Relaxed structures: Fm-3m Li2S(110) on I-42d AgInS2(110)

2 cells of Li2S(110) on 1 of AgInS2(110), with [1-12] along [1-11]; the film is strained by +3.8% and −0.8% in the plane and −0.4% along its normal. The learned potential PET-MAD placed the film on the substrate, for up to three pairs of terminations. DFT then relaxed up to 6 Å on each side of the interface, with the rest of the substrate held and the rest of the film rigid, and the same atoms of each slab alone.

The interface (11 Ag, 11 In, 36 Li and 40 S atoms), relaxed in r2SCAN+rVV10:
98
Lattice="6.9847 0 0 -2.0399 6.6801 0 0 0 53.76" pbc="T T F"
S 2.33 0.765 7.294
S 4.901 4.124 7.808
Ag 2.694 2.942 8.344
In -1.606 6.461 8.305
Ag 3.2 0.148 9.57
S 5.764 0.765 9.82
In 5.97 3.222 9.826
S 1.252 4.226 9.935
S 2.403 0.873 11.917
In 2.472 3.355 11.905
S 4.822 4.103 11.856
Ag -2.015 6.637 11.923
S 1.37 4.209 13.938
In 3.492 0 13.98
S 5.831 0.801 14.023
Ag -1.02 3.34 13.98
S 2.339 0.801 16.016
In 0 0 16.058
Ag 2.472 3.34 16.058
S 4.862 4.209 16.101
Ag 3.492 0 18.136
S 5.882 0.869 18.093
In -1.02 3.34 18.136
S 1.319 4.141 18.178
Ag 0 0 20.214
In 2.472 3.34 20.214
S 4.811 4.141 20.171
S 2.39 0.869 20.256
S 1.37 4.209 22.249
In 3.492 0 22.292
S 5.831 0.801 22.334
Ag -1.02 3.34 22.292
S 2.338 0.809 24.318
Ag 2.511 3.345 24.344
In 0.002 0.013 24.37
S 4.891 4.221 24.438
S 5.831 0.881 26.368
In -0.961 3.342 26.45
Ag 3.414 0.021 26.472
S 1.366 4.146 26.474
Ag 6.967 0.017 28.433
In 2.517 3.168 28.419
S 4.851 4.075 28.527
S 2.429 0.761 28.651
Li -0.908 3.106 30.463
Li 1.676 6.618 30.476
S 1.547 4.017 30.58
S 6.011 0.69 30.735
Li 1.311 1.42 30.696
Li 3.895 4.99 30.704
S 2.553 0.652 32.611
Li 4.895 1.508 32.645
Li 2.689 3.137 32.587
S 5.037 4.006 32.578
Li 0.374 4.869 32.591
Li -1.849 6.513 32.66
S 6.04 0.665 34.627
Li 1.416 1.504 34.602
Li -0.82 3.163 34.593
S 1.534 4 34.574
Li 3.886 4.842 34.592
Li 1.647 6.497 34.602
S 2.55 0.662 36.594
Li 4.908 1.502 36.596
Li 2.668 3.161 36.594
S 5.022 4.002 36.594
Li 0.396 4.842 36.596
Li -1.845 6.501 36.594
S 6.042 0.662 38.587
Li 1.416 1.502 38.588
Li -0.825 3.161 38.587
S 1.53 4.002 38.587
Li 3.889 4.842 38.588
Li 1.648 6.501 38.587
S 2.55 0.662 40.579
Li 4.908 1.502 40.58
Li 2.668 3.161 40.579
S 5.022 4.002 40.579
Li 0.396 4.842 40.58
Li -1.845 6.501 40.579
S 6.043 0.662 42.544
S 1.531 4.002 42.544
Li 1.413 1.506 42.563
Li -0.82 3.157 42.56
Li 3.885 4.846 42.563
Li 1.653 6.497 42.56
Li 4.919 1.494 44.542
Li 2.654 3.171 44.544
Li 0.406 4.834 44.542
Li -1.858 6.511 44.544
S 2.551 0.663 44.576
S 5.024 4.003 44.576
Li 1.299 1.592 46.423
Li -0.701 3.072 46.416
Li 3.772 4.932 46.423
Li 1.771 6.412 46.416
S 6.045 0.663 46.505
S 1.533 4.003 46.505

The strained slab of Fm-3m Li2S(110) alone (36 Li and 18 S atoms), relaxed in r2SCAN+rVV10:
54
Lattice="6.9847 0 0 -2.0399 6.6801 0 0 0 30.24" pbc="T T F"
S 6.042 0.661 7.204
S 1.531 4.002 7.203
Li 1.295 1.59 7.286
Li -0.706 3.072 7.292
Li 3.768 4.931 7.287
Li 1.767 6.412 7.289
S 2.548 0.66 9.13
S 5.02 3.999 9.131
Li 4.916 1.491 9.164
Li 2.654 3.168 9.163
Li 0.406 4.833 9.163
Li -1.857 6.508 9.164
Li 1.408 1.502 11.144
Li -0.825 3.157 11.146
Li 3.882 4.842 11.143
Li 1.648 6.496 11.148
S 6.04 0.66 11.162
S 1.527 4 11.162
S 2.546 0.659 13.126
Li 4.905 1.499 13.127
Li 2.664 3.158 13.126
S 5.019 3.999 13.126
Li 0.393 4.84 13.127
Li -1.848 6.498 13.126
S 6.039 0.659 15.119
Li 1.413 1.499 15.12
Li -0.828 3.158 15.119
S 1.527 3.999 15.119
Li 3.885 4.84 15.12
Li 1.644 6.498 15.119
S 2.546 0.659 17.111
Li 4.905 1.499 17.112
Li 2.664 3.158 17.111
S 5.019 3.999 17.111
Li 0.393 4.84 17.112
Li -1.848 6.498 17.111
S 6.04 0.659 19.076
Li 1.409 1.503 19.095
Li -0.823 3.155 19.092
S 1.528 3.999 19.076
Li 3.882 4.843 19.095
Li 1.649 6.495 19.092
S 2.548 0.66 21.108
Li 4.915 1.492 21.074
Li 2.65 3.168 21.076
S 5.02 4 21.108
Li 0.403 4.832 21.074
Li -1.862 6.508 21.076
Li -0.705 3.069 22.948
Li 1.768 6.41 22.948
S 6.042 0.661 23.037
Li 1.296 1.589 22.955
S 1.529 4.001 23.037
Li 3.768 4.929 22.955
